Relaxed structures from a DFT study of an O vacancy near the interface of Al2O3 on Si(001)

They can include metastable forms and reference structures, such as a clean host or a free molecule. Learned potentials proposed many of the starting structures, and made any amorphous part.

A periodic cell (Al54H4O92Si104, charge +2), relaxed in HSE06:
254
Lattice="10.8885 0 0 0 10.8885 0 0.0498 0.3116 31.9149" pbc="T T T"
O 4.01 6.985 0.007
O 9.419 1.507 0.213
Si 0.192 5.183 0.444
Si 6.049 10.392 0.455
Si 10.557 0.418 0.605
Si 5.094 5.873 0.565
Si 7.736 8.701 0.646
Si 2.517 3.102 0.653
Si 3.009 8.152 0.68
Si 8.277 2.529 0.825
Si 1.345 6.853 1.761
Si 6.801 6.922 1.849
Si 1.373 1.462 1.888
Si 9.585 4.121 1.94
Si 4.074 4.243 1.949
Si 4.307 9.606 1.919
Si 9.507 9.61 1.878
Si 6.773 1.234 1.97
Si 2.812 0.081 3.168
Si 5.446 2.766 3.204
Si 8.195 5.538 3.189
Si 0.025 8.22 3.161
Si 0.027 2.784 3.332
Si 2.686 5.582 3.28
Si 5.519 8.227 3.353
Si 8.205 10.919 3.369
Si 6.829 4.156 4.549
Si 1.405 9.606 4.523
Si 4.084 1.457 4.607
Si 4.081 6.901 4.644
Si 9.541 6.904 4.581
Si 9.553 1.438 4.677
Si 1.385 4.176 4.652
Si 6.867 9.564 4.723
Si 5.469 5.513 5.941
Si 0.062 0.063 5.952
Si 5.465 0.098 5.981
Si 2.744 2.809 5.994
Si 8.178 2.831 5.974
Si 0.01 5.548 5.971
Si 8.229 8.219 6.038
Si 2.732 8.28 5.966
Si 1.382 1.439 7.346
Si 6.828 1.467 7.346
Si 4.119 4.177 7.326
Si 9.541 4.187 7.34
Si 1.382 6.915 7.335
Si 6.822 6.86 7.347
Si 4.093 9.626 7.341
Si 9.593 9.622 7.344
Si 2.741 0.089 8.712
Si 8.221 0.105 8.69
Si 5.468 2.839 8.697
Si 10.897 2.81 8.696
Si 2.762 5.546 8.68
Si 8.193 5.534 8.718
Si 0.044 8.28 8.712
Si 5.465 8.255 8.691
Si 4.104 1.472 10.034
Si 1.383 4.189 10.029
Si 9.548 6.941 10.05
Si 6.85 9.626 10.035
Si 9.55 1.463 10.103
Si 6.837 4.176 10.077
Si 4.113 6.896 10.076
Si 1.379 9.633 10.102
Si 5.509 0.142 11.36
Si 2.722 2.808 11.385
Si 0.03 5.581 11.369
Si 5.522 5.567 11.442
Si 2.741 8.256 11.436
Si 8.202 8.292 11.438
Si 8.163 2.816 11.462
Si 0.019 10.99 11.489
Si 4.14 4.137 12.69
Si 9.535 4.262 12.716
Si 4.159 9.671 12.675
Si 1.389 1.489 12.829
Si 1.347 6.906 12.8
Si 6.889 6.938 12.846
Si 6.816 1.431 12.851
Si 9.509 9.647 12.869
Si 2.8 5.488 13.999
Si 10.83 2.919 14.076
Si 5.515 8.404 14.085
Si 2.838 10.962 14.089
Si 5.415 2.805 14.156
Si 8.271 5.566 14.224
Si 10.855 8.257 14.211
Si 8.152 11.002 14.305
Si 4.087 6.999 15.231
Si 1.431 4.181 15.375
Si 1.414 9.665 15.416
Si 6.817 4.161 15.469
Si 4.09 1.432 15.596
Si 9.484 1.651 15.554
Si 9.572 6.915 15.744
Si 6.743 9.638 15.732
Si 0.457 0.618 16.459
Si 5.618 5.847 16.512
Si 2.162 2.289 16.594
Si 2.659 8.139 16.671
Si 0.526 5.794 16.784
Si 7.907 2.752 17.032
Si 5.606 0.382 17.127
Si 7.936 8.093 17.093
O 1.572 7.008 17.238
O 6.776 6.803 17.433
O 6.945 1.389 17.512
H 4.856 5.327 17.677
O 3.625 8.693 17.832
H 0.162 0.349 17.898
O 0.463 5.028 18.232
O 2.232 2.39 18.263
O 8.132 3.409 18.466
O 8.353 8.763 18.514
O 5.316 0.276 18.81
Al 6.397 6.274 19.197
Al 1.681 0.907 19.317
Al 1.171 3.68 19.284
O 1.587 10.084 19.318
Al 7.035 0.991 19.398
Al 3.792 8.326 19.511
O 8.788 0.656 19.605
O 2.615 4.764 19.564
O 5.493 7.68 19.633
O 5.607 4.816 19.737
O 7.978 5.757 19.749
Al 1.216 6.127 19.691
O 0.416 2.11 19.756
O 10.724 7.284 20.049
O 2.294 7.538 20.042
Al 8.673 9.712 20.017
Al 7.471 3.922 20.13
O 6.529 2.335 20.345
Al 0.923 8.833 20.364
O 2.987 1.075 20.533
Al 4.059 4.579 20.52
Al 4.516 11.073 20.506
Al 9.831 1.71 20.609
O 0.401 4.771 20.599
Al 9.122 6.756 20.633
O 6.978 10.341 20.67
O 4.37 9.379 20.832
O 10.241 9.693 20.82
O 9.022 3.235 21.076
O 8.138 8.229 21.162
Al 6.095 8.548 21.168
O 4.207 3.164 21.567
O 6.174 6.845 21.932
Al 2.937 2.01 22.03
O 6.903 4.157 22.014
O 3.501 5.596 21.987
O 5.192 0.807 22.05
O 10.561 1.019 22.089
Al 5.854 2.574 22.1
Al 10.453 4.654 22.108
O 1.45 9.272 22.139
O 9.088 5.834 22.167
O 1.627 3.227 22.304
Al 10.719 10.096 22.524
Al 6.905 10.983 22.467
Al 8.347 3.234 22.845
Al 4.724 6.53 22.809
O 7.408 1.744 22.861
Al 2.241 4.755 22.924
O 6.299 9.323 22.922
Al 8.355 8.492 22.961
O 0.773 5.703 23.076
Al 7.233 5.707 23.054
O 8.568 10.301 23.16
O 2.113 1.115 23.323
Al 0.515 2.068 23.293
O 10.115 3.334 23.323
O 10.109 8.364 23.284
O 4.09 8 23.397
Al 2.551 8.801 23.393
O 5.217 2.761 23.963
O 5.538 5.592 24.018
Al 0.102 7.035 24.042
O 7.763 7.254 24.058
O 7.984 4.435 24.187
Al 5.112 9.313 24.341
O 0.09 10.778 24.329
O 2.986 4.191 24.42
O 3.359 10.002 24.484
O 1.58 7.892 24.61
Al 4.756 4.263 24.733
Al 9.275 10.63 24.759
Al 2.04 0.33 24.94
O 5.942 10.983 25.025
Al 4.871 1.493 25.088
O 0.753 2.292 25.367
O 10.241 6.195 25.413
Al 8.826 5.095 25.53
O 3.214 1.596 25.628
Al 7.435 7.762 25.735
O 5.75 8.352 25.728
O 8.787 1.194 25.783
Al 2.275 3.223 25.848
O 8.415 9.435 25.763
Al 7.042 0.859 26.307
Al 1.971 8.315 26.287
Al 10.152 2.327 26.423
O 7.658 6.08 26.413
O 1.572 10.094 26.415
O 5.846 2.137 26.524
O 4.468 4.413 26.507
O 1.756 4.905 26.515
O 9.725 4.007 26.597
O 3.472 7.428 26.778
Al 0.129 5.668 27.023
Al 3.268 5.686 27.035
O 0.863 7.405 27.295
Al 5.11 8.107 27.41
Al 8.327 9.652 27.555
O 2.817 2.902 27.723
Al 4.809 2.948 27.742
O 7.466 8.186 27.732
Al 0.55 10.652 27.737
O 10.725 1.392 27.884
O 7.185 10.977 27.905
O 10.033 9.577 27.969
Al 7.662 6.464 28.154
O 5.638 6.618 28.29
O 9.567 6.563 28.293
O 4.84 9.497 28.335
O 0.433 4.911 28.647
Al 10.651 7.921 28.585
O 4.501 1.377 28.748
O 3.182 5.339 28.831
Al 2.756 1.471 28.889
Al 1.9 4.078 28.888
O 1.839 10.851 28.96
O 5.53 3.905 29.062
Al 5.592 10.841 29.061
O 7.902 5.242 29.413
Al 4.825 5.548 29.377
Al 9.755 4.97 29.608
Al 10.778 1.963 29.743
O 1.604 2.542 29.771
O 9.666 3.22 29.764
O 0.485 8.539 29.96
Al 6.792 4.256 30.299
Al 1.288 9.933 30.442
O 5.906 10.94 30.761
O 0.171 0.452 30.879
O 5.581 5.507 30.979
O 10.271 5.836 31.047
H 8.196 8.616 31.175
H 3.376 2.81 31.461
O 2.534 9.556 31.517
O 7.363 3.358 31.562
O 1.49 4.477 31.878

A periodic cell (Al54H4O92Si104, charge +2), relaxed in HSE06:
254
Lattice="10.8885 0 0 0 10.8885 0 0.0498 0.3116 31.9149" pbc="T T T"
O 1.366 4.174 0.021
O 9.453 1.659 0.128
O 3.93 7.099 0.089
Si 0.15 5.214 0.489
Si 5.014 5.934 0.527
Si 6.014 10.414 0.481
Si 10.511 0.491 0.585
Si 2.481 3.131 0.668
Si 2.932 8.239 0.742
Si 7.689 8.721 0.675
Si 8.227 2.594 0.79
Si 1.285 6.904 1.793
Si 1.331 1.495 1.893
Si 4.032 4.301 1.942
Si 6.72 6.951 1.858
Si 9.453 9.68 1.871
Si 6.743 1.283 1.956
Si 9.51 4.175 1.957
Si 4.26 9.671 1.958
Si 2.765 0.134 3.197
Si 5.405 2.819 3.192
Si 8.129 5.594 3.205
Si 10.854 8.281 3.17
Si 10.86 2.822 3.327
Si 2.635 5.611 3.289
Si 8.158 0.084 3.375
Si 5.475 8.269 3.368
Si 1.364 9.642 4.537
Si 4.052 1.511 4.613
Si 6.786 4.19 4.559
Si 4.036 6.933 4.649
Si 9.489 6.953 4.588
Si 9.514 1.475 4.686
Si 1.334 4.211 4.656
Si 6.823 9.608 4.73
Si 5.426 5.546 5.947
Si 0.023 0.099 5.962
Si 5.424 0.139 5.988
Si 2.704 2.851 5.998
Si 8.138 2.865 5.983
Si 10.852 5.587 5.973
Si 2.692 8.309 5.974
Si 8.184 8.262 6.048
Si 4.082 4.209 7.335
Si 9.506 4.219 7.345
Si 1.345 6.941 7.342
Si 4.059 9.654 7.344
Si 1.352 1.47 7.35
Si 6.794 1.496 7.355
Si 6.785 6.89 7.352
Si 9.559 9.653 7.353
Si 2.709 0.114 8.716
Si 8.188 0.131 8.698
Si 10.866 2.838 8.698
Si 5.434 2.866 8.703
Si 2.728 5.572 8.689
Si 8.159 5.562 8.723
Si 5.432 8.282 8.697
Si 10.9 8.305 8.717
Si 4.078 1.49 10.039
Si 1.357 4.208 10.036
Si 6.825 9.644 10.041
Si 9.527 1.484 10.107
Si 6.81 4.197 10.081
Si 4.087 6.917 10.082
Si 9.522 6.96 10.055
Si 1.354 9.652 10.105
Si 5.485 0.158 11.364
Si 2.699 2.822 11.391
Si 5.498 5.584 11.446
Si 10.893 5.598 11.375
Si 2.718 8.273 11.44
Si 8.178 8.306 11.444
Si 10.885 0.118 11.492
Si 8.139 2.834 11.464
Si 4.124 4.146 12.693
Si 9.516 4.272 12.721
Si 4.141 9.68 12.678
Si 1.373 1.496 12.834
Si 1.331 6.916 12.803
Si 6.8 1.441 12.852
Si 6.872 6.946 12.851
Si 9.495 9.655 12.872
Si 2.784 5.495 14
Si 10.817 2.927 14.078
Si 5.499 8.41 14.088
Si 2.824 10.965 14.095
Si 5.401 2.812 14.159
Si 8.254 5.571 14.231
Si 10.844 8.263 14.215
Si 8.138 11.008 14.303
Si 4.075 6.999 15.233
Si 1.426 4.178 15.377
Si 1.407 9.662 15.426
Si 6.806 4.157 15.479
Si 4.089 1.427 15.599
Si 9.478 1.649 15.551
Si 9.573 6.91 15.746
Si 6.741 9.633 15.729
Si 0.451 0.618 16.46
Si 5.614 5.852 16.512
Si 2.162 2.281 16.59
Si 2.652 8.132 16.682
Si 0.525 5.783 16.792
Si 7.91 2.74 17.03
Si 5.611 0.37 17.125
Si 7.943 8.088 17.087
O 1.569 6.998 17.256
O 6.785 6.797 17.427
O 6.952 1.374 17.515
H 4.86 5.354 17.695
O 3.627 8.679 17.841
H 0.158 0.356 17.902
O 0.474 5.006 18.237
O 2.237 2.37 18.263
O 8.149 3.384 18.469
O 8.365 8.752 18.511
O 5.334 0.249 18.811
Al 6.406 6.235 19.179
Al 1.692 0.879 19.311
Al 1.189 3.653 19.282
O 1.579 10.057 19.317
Al 7.056 0.959 19.393
Al 3.808 8.289 19.511
O 8.81 0.627 19.608
O 2.636 4.738 19.558
O 5.504 7.636 19.635
O 5.629 4.774 19.737
O 7.989 5.726 19.737
Al 1.237 6.098 19.686
O 0.438 2.085 19.773
O 10.741 7.252 20.041
O 2.31 7.508 20.049
Al 8.691 9.685 20.016
Al 7.485 3.892 20.126
O 6.553 2.301 20.346
Al 0.936 8.799 20.363
O 3.006 1.035 20.523
Al 4.077 4.54 20.516
Al 4.537 11.036 20.499
Al 9.849 1.68 20.614
O 0.433 4.74 20.607
Al 9.138 6.72 20.613
O 6.998 10.31 20.671
O 4.388 9.343 20.829
O 10.255 9.655 20.836
O 9.045 3.208 21.081
O 8.158 8.191 21.148
Al 6.112 8.506 21.164
O 4.228 3.122 21.555
O 6.195 6.799 21.928
Al 2.965 1.962 22.025
O 6.924 4.119 22.016
O 3.525 5.548 21.995
O 5.205 0.77 22.05
O 10.574 0.987 22.101
Al 5.876 2.535 22.09
Al 10.47 4.627 22.105
O 1.472 9.229 22.144
O 9.108 5.806 22.153
O 1.666 3.188 22.321
Al 10.752 10.067 22.528
Al 6.919 10.94 22.472
Al 8.37 3.196 22.845
Al 4.75 6.482 22.81
O 7.429 1.704 22.858
Al 2.264 4.72 22.938
Al 8.397 8.448 22.935
O 6.312 9.276 22.906
Al 7.26 5.669 23.042
O 0.798 5.674 23.076
O 8.584 10.252 23.164
O 2.125 1.057 23.307
Al 0.546 2.039 23.288
O 10.144 3.305 23.324
O 10.142 8.328 23.303
O 4.112 7.953 23.391
Al 2.576 8.758 23.394
O 5.231 2.719 23.945
O 5.563 5.55 24.025
Al 0.155 7.01 24.05
O 7.793 7.22 24.032
O 8.024 4.413 24.182
Al 5.134 9.258 24.329
O 0.117 10.727 24.341
O 2.992 4.186 24.46
O 3.382 9.952 24.489
O 1.627 7.857 24.635
Al 4.779 4.213 24.726
Al 9.301 10.566 24.758
Al 2.063 0.282 24.933
O 5.97 10.916 24.976
Al 4.897 1.429 25.05
O 0.784 2.263 25.373
O 10.332 6.142 25.427
Al 8.888 5.066 25.518
O 3.245 1.548 25.585
Al 7.451 7.736 25.691
O 5.768 8.303 25.722
O 8.801 1.138 25.755
O 8.418 9.389 25.778
Al 2.332 3.164 25.872
Al 7.062 0.763 26.277
Al 2.049 8.283 26.313
Al 10.154 2.287 26.38
O 7.741 6.089 26.385
O 1.603 10.07 26.434
O 5.86 2.019 26.498
O 4.544 4.293 26.504
O 9.733 3.956 26.592
O 1.872 4.848 26.692
O 3.531 7.366 26.822
Al 0.217 5.684 27.038
Al 3.476 5.622 27.134
O 0.916 7.4 27.323
Al 5.191 8.034 27.444
Al 8.322 9.609 27.574
O 2.839 2.785 27.7
Al 4.872 2.827 27.742
Al 0.554 10.656 27.732
O 7.408 8.17 27.761
O 10.66 1.378 27.881
O 10.04 9.566 27.948
O 7.196 10.943 27.908
Al 7.64 6.45 28.121
O 5.678 6.447 28.208
O 9.599 6.601 28.289
O 4.865 9.421 28.361
Al 10.685 7.953 28.579
Al 1.94 4.067 28.749
O 0.424 4.888 28.674
O 4.471 1.316 28.787
Al 2.717 1.463 28.943
O 3.417 5.095 28.87
O 5.902 3.674 28.951
O 1.807 10.846 28.983
Al 5.565 10.785 29.092
Al 5.131 5.277 29.423
O 7.934 5.281 29.386
O 9.335 3.215 29.566
Al 9.767 5.142 29.554
Al 10.642 2.005 29.705
O 1.471 2.582 29.692
Al 7.526 3.651 29.832
O 0.457 8.548 29.988
Al 1.215 9.968 30.473
O 0.078 0.496 30.839
O 5.907 10.941 30.775
O 5.491 5.594 31.032
O 10.247 5.825 31.062
H 8.147 8.657 31.196
H 3.284 2.827 31.437
O 7.338 3.353 31.475
O 2.426 9.659 31.601

A periodic cell (Al54H4O92Si104), relaxed in HSE06:
254
Lattice="10.8885 0 0 0 10.8885 0 0.0498 0.3116 31.9149" pbc="T T T"
O 1.361 4.208 0.059
O 3.919 7.147 0.126
O 9.436 1.591 0.201
Si 0.138 5.255 0.484
Si 5.036 6.004 0.518
Si 5.966 10.419 0.523
Si 10.553 0.492 0.603
Si 8.177 2.598 0.594
Si 2.482 3.171 0.691
Si 7.683 8.763 0.701
Si 2.918 8.27 0.79
Si 1.274 6.927 1.813
Si 6.72 1.357 1.893
Si 1.333 1.535 1.918
Si 9.447 4.177 1.864
Si 4.043 4.358 1.932
Si 6.716 6.999 1.885
Si 9.47 9.7 1.878
Si 4.244 9.689 2.016
Si 2.756 0.171 3.223
Si 5.398 2.86 3.178
Si 8.129 5.606 3.178
Si 10.85 8.304 3.187
Si 8.15 0.153 3.324
Si 10.819 2.872 3.289
Si 2.643 5.651 3.292
Si 5.474 8.299 3.404
Si 6.783 4.222 4.549
Si 1.357 9.673 4.547
Si 4.054 1.553 4.612
Si 1.317 4.244 4.628
Si 9.483 6.966 4.578
Si 9.505 1.515 4.667
Si 4.034 6.961 4.668
Si 6.835 9.671 4.71
Si 5.43 5.573 5.949
Si 0.013 0.138 5.952
Si 5.429 0.182 5.981
Si 2.692 2.889 5.981
Si 8.136 2.899 5.974
Si 10.854 5.619 5.965
Si 2.69 8.345 5.981
Si 8.185 8.302 6.024
Si 1.35 1.503 7.337
Si 4.077 4.236 7.325
Si 9.509 4.251 7.335
Si 6.79 6.932 7.337
Si 1.344 6.971 7.338
Si 4.066 9.693 7.336
Si 9.56 9.682 7.341
Si 6.797 1.532 7.351
Si 2.712 0.151 8.704
Si 8.191 0.16 8.687
Si 5.433 2.898 8.697
Si 10.871 2.872 8.688
Si 2.732 5.605 8.68
Si 8.165 5.601 8.708
Si 0.013 8.338 8.709
Si 5.438 8.32 8.686
Si 4.084 1.518 10.033
Si 1.365 4.237 10.027
Si 9.53 6.989 10.047
Si 6.832 9.676 10.036
Si 9.531 1.514 10.089
Si 6.812 4.238 10.065
Si 4.097 6.95 10.065
Si 1.361 9.683 10.091
Si 5.494 0.189 11.361
Si 2.714 2.858 11.383
Si 8.145 2.869 11.439
Si 5.506 5.625 11.437
Si 10.903 5.625 11.366
Si 2.732 8.304 11.42
Si 8.182 8.331 11.435
Si 10.889 0.15 11.472
Si 4.138 4.185 12.688
Si 9.518 4.298 12.706
Si 4.162 9.694 12.67
Si 1.382 1.526 12.81
Si 6.807 1.492 12.835
Si 1.357 6.941 12.781
Si 9.5 9.688 12.849
Si 6.881 6.973 12.853
Si 2.806 5.53 14.004
Si 10.826 2.952 14.055
Si 5.51 8.432 14.1
Si 2.842 11 14.059
Si 5.434 2.877 14.163
Si 8.259 5.582 14.225
Si 10.862 8.287 14.168
Si 8.136 0.157 14.271
Si 4.141 6.975 15.261
Si 1.431 4.199 15.36
Si 1.433 9.678 15.37
Si 9.493 1.661 15.518
Si 6.82 4.204 15.536
Si 4.097 1.479 15.553
Si 9.59 6.947 15.686
Si 6.761 9.686 15.713
Si 0.465 0.618 16.409
Si 2.16 2.293 16.562
Si 5.687 5.915 16.647
Si 2.671 8.141 16.621
Si 0.52 5.816 16.757
Si 7.957 2.736 17.035
Si 7.971 8.107 17.028
Si 5.6 0.44 17.087
O 1.568 7.028 17.175
O 6.844 6.919 17.303
O 6.975 1.386 17.508
H 0.166 0.336 17.843
H 4.9 5.376 17.773
O 3.594 8.713 17.806
O 2.213 2.364 18.232
O 0.459 5.049 18.21
O 8.522 8.759 18.397
O 8.291 3.342 18.473
O 5.214 0.385 18.734
Al 1.103 3.644 19.238
Al 1.639 0.875 19.29
O 1.515 10.055 19.313
Al 7.052 0.897 19.39
Al 3.753 8.281 19.462
O 8.814 0.61 19.596
O 2.544 4.684 19.591
O 5.449 7.617 19.637
O 0.374 2.076 19.685
Al 1.197 6.066 19.73
O 5.464 4.704 19.835
O 7.961 5.62 19.856
Al 8.679 9.64 19.928
Al 6.303 6.165 20.036
O 2.276 7.492 20.026
Al 7.649 3.784 20.137
O 10.727 7.221 20.085
O 6.611 2.293 20.317
O 6.944 10.181 20.323
Al 4.469 0.23 20.412
Al 0.884 8.796 20.369
O 2.918 1.067 20.532
Al 9.858 1.611 20.607
Al 3.945 4.433 20.572
O 0.328 4.699 20.574
Al 9.162 6.639 20.687
O 4.315 9.424 20.697
O 10.189 9.617 20.836
Al 6.053 8.738 20.961
O 8.125 8.115 21.087
O 9.115 3.148 21.158
O 4.177 3.049 21.649
O 6.184 6.599 21.798
O 5.253 0.741 21.929
O 10.653 0.919 22.01
O 6.973 4.058 22.038
O 3.457 5.492 22.009
Al 2.862 1.928 22.076
Al 5.897 2.501 22.067
Al 10.487 4.445 22.134
O 1.412 9.223 22.14
O 9.14 5.71 22.225
O 1.556 3.128 22.365
Al 10.664 10.038 22.543
Al 4.726 6.433 22.75
O 6.279 9.15 22.719
O 7.428 1.668 22.874
Al 8.365 3.129 22.938
Al 8.275 8.474 22.877
Al 6.716 10.942 22.883
Al 2.224 4.644 22.981
O 0.767 5.6 23.067
Al 7.288 5.597 23.081
O 4.067 7.931 23.243
O 10.057 8.326 23.237
O 8.417 10.243 23.265
O 2.155 0.986 23.401
Al 0.464 1.796 23.436
O 10.117 3.146 23.445
Al 2.512 8.722 23.375
O 5.38 2.705 23.985
O 5.557 5.552 23.991
Al 0.083 6.991 23.961
O 7.728 7.201 23.964
Al 5.074 9.178 24.238
O 8.029 4.371 24.251
O 10.768 10.919 24.268
O 3.046 4.108 24.423
O 5.84 10.823 24.489
O 1.556 7.821 24.573
O 3.33 9.795 24.562
Al 4.823 4.179 24.696
Al 9.122 10.679 24.862
Al 2.325 0.332 25.063
Al 5.225 1.41 25.147
O 10.357 6.152 25.384
O 0.981 2.194 25.48
Al 8.966 5.039 25.536
O 3.517 1.538 25.631
Al 7.451 7.73 25.643
O 5.761 8.288 25.637
O 8.429 9.32 25.793
Al 2.519 3.175 25.918
O 8.916 1.208 26.029
Al 2.044 8.294 26.235
O 7.819 6.103 26.355
O 1.588 10.11 26.402
Al 10.336 2.31 26.459
O 4.565 4.22 26.459
O 6.034 1.928 26.625
O 9.974 4.017 26.567
O 2.027 4.868 26.698
O 3.525 7.414 26.749
Al 0.381 5.644 26.924
Al 3.72 5.694 27.22
O 0.881 7.424 27.239
Al 7.616 1.616 27.44
Al 5.211 8.062 27.39
Al 8.262 9.583 27.561
O 2.901 2.786 27.709
Al 4.895 2.784 27.746
O 7.287 8.131 27.732
Al 0.571 10.66 27.755
O 10.019 9.602 27.936
O 10.808 1.425 27.97
O 5.483 6.367 28.055
Al 7.755 6.44 28.091
O 7.254 10.882 28.175
O 4.859 9.404 28.358
O 9.52 6.751 28.456
Al 10.71 7.993 28.542
O 0.488 5.029 28.633
Al 1.99 4.14 28.71
O 4.51 1.276 28.798
O 3.424 5.147 28.93
Al 2.783 1.49 28.954
O 5.769 3.688 28.966
O 1.869 10.876 28.982
Al 5.588 10.741 29.121
O 7.973 5.104 29.181
Al 7.67 3.36 29.446
Al 5.159 5.257 29.451
Al 9.812 5.166 29.568
Al 10.822 2.061 29.741
O 1.622 2.656 29.731
O 9.665 3.336 29.739
O 0.577 8.609 29.898
Al 1.295 10.012 30.46
O 5.773 10.861 30.841
O 0.184 0.545 30.879
O 5.572 5.753 31.014
O 10.277 5.938 31.062
O 7.408 3.216 31.175
H 8.121 8.685 31.224
H 3.312 2.85 31.501
O 2.418 9.709 31.675
